Relaxed point defects in Ag2SiTe2Se (Cmc21)

Each is one defect in a periodic cell, named by the atoms that it adds and removes. Nearby atoms may have rearranged, and its site needn't be the most stable one. Unless it was free, the lattice is the bulk crystal's, which may come from another functional.

One interstitial H atom (Ag16HSe8Si8Te16, charge +1), loosely relaxed in r2SCAN+rVV10:
49
Lattice="0 -7.4627 6.8729 0 -7.4627 -6.8729 13.0351 0 0" pbc="T T T"
Se 6.509 -6.361 -4.545
Te 4.447 -9.711 -4.167
Te 8.6 -9.68 -4.164
Te 2.07 -5.965 -4.201
Te 10.942 -5.958 -4.115
Si 0.008 -4.784 -3.556
Ag 1.949 -8.604 -3.457
Ag 11.138 -8.615 -3.507
Si 6.507 -8.501 -3.536
Ag 4.578 -4.897 -3.489
Ag 8.414 -4.892 -3.456
Se 0.01 -12.221 -1.072
Se 6.491 -8.494 -1.106
Se 13.008 -4.791 -1.088
Te 4.445 -12.594 -0.783
Te 8.571 -12.582 -0.752
Te 10.977 -8.889 -0.784
Te 4.433 -5.163 -0.768
Te 11.248 -1.245 -0.835
Te 2.073 -8.876 -0.736
Te 8.602 -5.186 -0.746
Te 2.137 -1.445 -0.711
Si 6.503 -13.767 -0.103
Ag 1.97 -13.686 -0.062
Si 0.008 -10.059 -0.095
Ag 8.469 -9.917 -0.092
Si 6.502 -6.348 -0.118
H 9.912 -2.132 -0.148
Ag 11.05 -13.543 0.037
Ag 4.567 -9.966 -0.037
Ag 11.107 -6.269 0.031
Ag 1.924 -6.227 -0.031
Si 0.146 -2.708 -0.022
Ag 4.704 -2.539 -0.005
Ag 7.921 -2.721 0.145
Se 0.002 -10.086 2.344
Se 6.512 -6.371 2.307
Se 0.021 -2.659 2.367
Te 4.423 -9.714 2.686
Te 8.531 -9.737 2.651
Te 2.063 -5.993 2.702
Te 10.934 -5.973 2.745
Ag 10.981 -8.67 3.274
Si 6.485 -8.516 3.296
Ag 1.938 -8.634 3.438
Ag 4.579 -4.912 3.361
Ag 8.414 -4.885 3.392
Si 13.033 -4.824 3.363
Se 6.495 -8.428 5.729

One interstitial H atom (Ag16HSe8Si8Te16, charge -1), loosely relaxed in r2SCAN+rVV10:
49
Lattice="0 -7.4627 6.8729 0 -7.4627 -6.8729 13.0351 0 0" pbc="T T T"
Te 4.476 -9.758 -4.268
Te 8.535 -9.756 -4.301
Se 6.525 -6.341 -4.179
Te 2.051 -6.037 -4.176
Te 10.946 -6.04 -4.139
Ag 11.042 -8.741 -3.56
Ag 1.981 -8.718 -3.516
Si 6.512 -8.577 -3.494
Si 13.022 -4.85 -3.536
Ag 4.468 -4.895 -3.308
Ag 8.546 -4.852 -3.266
Se 13.002 -12.261 -1.057
Se 6.495 -8.615 -1.07
Se 13.017 -4.785 -1.09
Te 4.42 -12.745 -0.83
Te 8.586 -12.732 -0.824
Te 2.003 -8.853 -0.769
Te 11.001 -8.873 -0.808
Te 2.138 -1.529 -0.654
Te 10.884 -1.533 -0.679
Te 4.422 -5.232 -0.607
Te 8.592 -5.225 -0.57
Ag 4.41 -10.077 -0.179
Ag 8.578 -10.058 -0.187
Ag 8.097 -2.534 -0.179
Si 13.019 -10.099 -0.089
Si 6.503 -6.46 -0.063
Si 13.026 -2.625 -0.108
Ag 4.914 -2.549 -0.139
Ag 1.91 -13.762 -0.038
Ag 11.071 -13.775 0.003
Ag 11.156 -6.282 0.059
Ag 1.857 -6.245 0.068
Si 6.501 -12.782 0.515
H 6.497 -11.508 1.308
Se 6.507 -6.588 2.315
Se 0.008 -2.717 2.346
Se 13.029 -10.139 2.363
Te 4.401 -9.822 2.569
Te 8.612 -9.8 2.559
Te 2.071 -6.051 2.795
Te 10.932 -6.036 2.784
Ag 4.688 -4.951 3.315
Ag 8.326 -4.939 3.317
Si 6.503 -8.76 3.371
Si 13.021 -4.858 3.374
Ag 1.988 -8.737 3.491
Ag 11.039 -8.719 3.466
Se 6.49 -8.33 5.575

One interstitial H atom (Ag16HSe8Si8Te16, atomic moments summing to 0.6 μB), loosely relaxed in r2SCAN+rVV10:
49
Lattice="0 -7.4627 6.8729 0 -7.4627 -6.8729 13.0351 0 0" pbc="T T T"
Se 6.506 -6.35 -4.543
Te 2.107 -6.029 -4.323
Te 10.903 -6.028 -4.268
Se 0.048 -9.956 -4.203
Te 4.455 -9.714 -4.182
Te 8.604 -9.685 -4.188
Si 0 -4.93 -3.68
Si 6.516 -8.509 -3.556
Ag 4.538 -4.905 -3.472
Ag 8.459 -4.915 -3.45
Ag 2.071 -8.552 -3.289
Ag 11.045 -8.581 -3.349
Se 12.998 -4.797 -1.319
Se 6.499 -8.486 -1.119
Se 0.013 -12.211 -1.022
Te 4.442 -12.588 -0.809
Te 8.548 -12.569 -0.802
Te 2.058 -1.509 -0.757
Te 11.344 -1.321 -0.835
Te 4.407 -5.171 -0.748
Te 8.625 -5.2 -0.732
Te 10.945 -8.858 -0.64
Te 2.077 -8.816 -0.584
Ag 1.986 -13.766 -0.159
H 9.917 -2.108 -0.242
Si 6.497 -13.757 -0.112
Ag 11.007 -13.624 -0.108
Si 0 -10.044 -0.058
Si 6.499 -6.335 -0.131
Ag 4.585 -9.974 -0.044
Ag 8.424 -9.94 -0.028
Ag 11.232 -6.189 0.012
Ag 1.794 -6.119 -0.022
Ag 4.594 -2.507 -0.044
Si 0.149 -2.885 0.139
Ag 7.939 -2.707 0.101
Se 13.032 -10.178 2.328
Se 6.519 -6.377 2.3
Te 4.431 -9.713 2.689
Te 8.565 -9.728 2.71
Te 2.018 -5.943 2.71
Te 11.01 -5.917 2.729
Ag 11.05 -8.633 3.275
Si 6.495 -8.522 3.304
Ag 4.56 -4.924 3.326
Ag 8.464 -4.906 3.331
Ag 1.903 -8.628 3.38
Si 0.013 -4.668 3.455
Se 6.458 -8.428 5.741

Pd in place of one Ag atom (Ag15PdSe8Si8Te16, charge +1, atomic moments summing to 1.4 μB), relaxed in r2SCAN+rVV10:
48
Lattice="0 -7.4627 6.8729 0 -7.4627 -6.8729 13.0351 0 0" pbc="T T T"
Se 6.527 -6.411 -4.5
Te 2.079 -6.023 -4.375
Te 8.601 -9.733 -4.169
Te 10.968 -6.002 -4.161
Te 4.459 -9.773 -4.123
Si 0.01 -4.801 -3.574
Ag 11.117 -8.664 -3.47
Si 6.53 -8.561 -3.506
Ag 4.554 -4.956 -3.473
Ag 1.968 -8.607 -3.447
Ag 8.452 -4.905 -3.425
Se 6.497 -8.539 -1.062
Se 0.034 -4.769 -1.133
Se 0.029 -12.263 -1.018
Te 4.424 -5.207 -0.76
Te 4.361 -12.678 -0.664
Te 8.552 -12.651 -0.722
Te 2.073 -8.901 -0.739
Te 10.958 -8.933 -0.747
Te 8.586 -5.209 -0.704
Te 10.956 -1.474 -0.744
Te 2.132 -1.384 -0.609
Si 6.492 -13.855 -0.064
Pd 1.94 -13.714 -0.119
Si 0.004 -10.089 -0.072
Si 6.501 -6.384 -0.076
Si 0.013 -2.618 -0.082
Ag 11.093 -13.743 -0.022
Ag 4.554 -10.002 0.018
Ag 8.446 -9.993 -0.015
Ag 1.916 -6.257 -0.024
Ag 11.142 -6.274 -0.039
Ag 4.607 -2.589 0.03
Ag 8.435 -2.547 -0.023
Se 0.044 -10.092 2.366
Se 6.497 -6.396 2.369
Se 0.039 -2.66 2.363
Te 4.413 -9.741 2.747
Te 8.585 -9.722 2.708
Te 2.075 -5.993 2.688
Te 10.979 -5.977 2.7
Si 6.506 -8.552 3.358
Ag 11.108 -8.629 3.409
Ag 8.455 -4.922 3.422
Si 0.016 -4.805 3.379
Ag 1.948 -8.599 3.542
Ag 4.565 -4.95 3.494
Se 6.492 -8.533 5.798

Pd in place of one Ag atom (Ag15PdSe8Si8Te16, atomic moments summing to 0.7 μB), relaxed in r2SCAN+rVV10:
48
Lattice="0 -7.4627 6.8729 0 -7.4627 -6.8729 13.0351 0 0" pbc="T T T"
Se 6.533 -6.402 -4.501
Te 2.072 -6.01 -4.257
Te 8.593 -9.728 -4.168
Te 10.975 -5.981 -4.154
Te 4.458 -9.763 -4.138
Si 6.521 -8.553 -3.508
Ag 11.099 -8.634 -3.459
Ag 4.559 -4.95 -3.467
Si 0.031 -4.809 -3.525
Ag 1.965 -8.631 -3.445
Ag 8.465 -4.907 -3.422
Se 6.489 -8.536 -1.061
Se 0.033 -4.731 -1.075
Se 0.083 -12.292 -1.047
Te 4.316 -12.736 -0.695
Te 8.544 -12.646 -0.706
Te 2.069 -8.904 -0.724
Te 10.978 -8.921 -0.733
Te 4.432 -5.201 -0.743
Te 8.598 -5.215 -0.696
Te 10.97 -1.453 -0.746
Te 2.111 -1.313 -0.683
Si 6.469 -13.847 -0.073
Si 0.012 -10.126 -0.088
Si 6.504 -6.375 -0.067
Si 0.036 -2.575 -0.063
Pd 1.913 -13.684 0.001
Ag 11.115 -13.723 -0.024
Ag 4.549 -10.048 -0.015
Ag 8.459 -9.978 -0.022
Ag 1.915 -6.253 -0.012
Ag 11.165 -6.258 -0.005
Ag 4.554 -2.557 -0.006
Ag 8.459 -2.544 -0.031
Se 0.036 -10.126 2.347
Se 6.504 -6.393 2.376
Se 0.014 -2.636 2.365
Te 4.438 -9.746 2.72
Te 8.589 -9.719 2.711
Te 2.057 -5.993 2.703
Te 10.965 -5.992 2.726
Ag 11.124 -8.653 3.398
Si 6.509 -8.551 3.36
Ag 8.457 -4.917 3.432
Si -0.001 -4.795 3.384
Ag 1.937 -8.64 3.468
Ag 4.556 -4.943 3.476
Se 6.501 -8.536 5.804

Pd in place of one Ag atom (Ag31PdSe16Si16Te32, charge -1), relaxed in r2SCAN+rVV10:
96
Lattice="0 -14.9253 0 -13.0351 -7.4627 0 0 -7.4627 -13.7458" pbc="T T T"
Ag -1.864 -21.227 -13.737
Se -13.013 -25.097 -11.408
Se -6.503 -21.341 -11.382
Se -13.002 -17.604 -11.386
Se -6.518 -13.876 -11.386
Te -10.956 -13.484 -11.161
Te -8.584 -24.67 -11.026
Te -10.969 -20.932 -11.037
Te -2.063 -20.925 -11.016
Te -8.583 -17.198 -11.036
Te -4.444 -17.189 -11.046
Te -2.059 -13.468 -11.04
Te -4.445 -9.736 -11.036
Si -12.988 -27.235 -10.418
Si -6.516 -23.48 -10.395
Si -13.031 -19.73 -10.398
Si -6.516 -16.008 -10.404
Ag -11.105 -23.589 -10.321
Ag -8.449 -19.857 -10.335
Ag -4.568 -19.841 -10.309
Ag -11.09 -16.071 -10.313
Ag -1.907 -16.14 -10.349
Ag -8.509 -12.426 -10.346
Ag -4.576 -12.394 -10.317
Ag -1.912 -8.662 -10.34
Se -0.007 -12.236 -7.952
Se -6.523 -15.978 -7.949
Se -13.029 -12.238 -7.941
Se -6.526 -8.518 -7.942
Te -10.967 -23.847 -7.591
Te -8.584 -20.127 -7.6
Te -4.438 -20.129 -7.581
Te -10.956 -16.39 -7.6
Te -2.057 -16.396 -7.608
Te -8.585 -12.663 -7.608
Te -4.439 -12.66 -7.588
Te -2.064 -8.924 -7.61
Si -13.031 -17.567 -6.955
Si -6.516 -13.842 -6.958
Si -13.028 -25.049 -6.933
Si -6.515 -21.307 -6.946
Ag -11.114 -21.188 -6.88
Ag -8.449 -17.478 -6.869
Ag -4.578 -17.46 -6.898
Ag -11.106 -13.731 -6.901
Ag -1.918 -13.749 -6.863
Ag -8.458 -10.017 -6.868
Ag -4.582 -9.997 -6.886
Ag -1.904 -6.279 -6.873
Se -13.023 -17.601 -4.524
Se -6.505 -13.872 -4.506
Se -13.004 -10.133 -4.484
Se -6.513 -6.408 -4.499
Te -10.967 -20.917 -4.16
Te -4.441 -17.19 -4.162
Te -10.959 -13.468 -4.17
Te -4.448 -9.729 -4.153
Te -2.061 -5.993 -4.154
Te -8.579 -17.208 -4.146
Te -2.057 -13.452 -4.145
Te -8.594 -9.73 -4.147
Si -13.024 -19.72 -3.464
Si -6.513 -16.011 -3.517
Si -13.021 -12.278 -3.516
Ag -1.919 -8.659 -3.456
Si -6.52 -8.549 -3.507
Ag -8.451 -19.866 -3.4
Ag -11.097 -16.117 -3.436
Ag -1.921 -16.113 -3.443
Ag -8.448 -12.393 -3.444
Ag -4.566 -12.384 -3.424
Ag -11.093 -8.64 -3.368
Ag -4.575 -4.917 -3.427
Se -6.545 -15.97 -1.073
Se -13.013 -12.236 -1.092
Se -6.542 -8.524 -1.072
Se -12.93 -19.783 -1.021
Te -8.662 -20.17 -0.689
Te -10.952 -16.394 -0.716
Te -2.071 -16.41 -0.716
Te -4.423 -12.672 -0.701
Te -8.589 -12.632 -0.71
Te -2.042 -8.946 -0.729
Te -4.442 -5.207 -0.707
Te -10.987 -8.733 -0.646
Si -13.011 -17.621 -0.099
Si -6.515 -13.825 -0.087
Si -12.988 -10.073 -0.106
Si -6.544 -6.366 -0.101
Pd -11.067 -21.07 -0.03
Ag -8.45 -17.525 -0.014
Ag -4.602 -17.466 -0.03
Ag -11.1 -13.735 -0.03
Ag -8.567 -9.959 -0.043
Ag -4.578 -9.998 -0.044
Ag -1.905 -6.282 -0.027
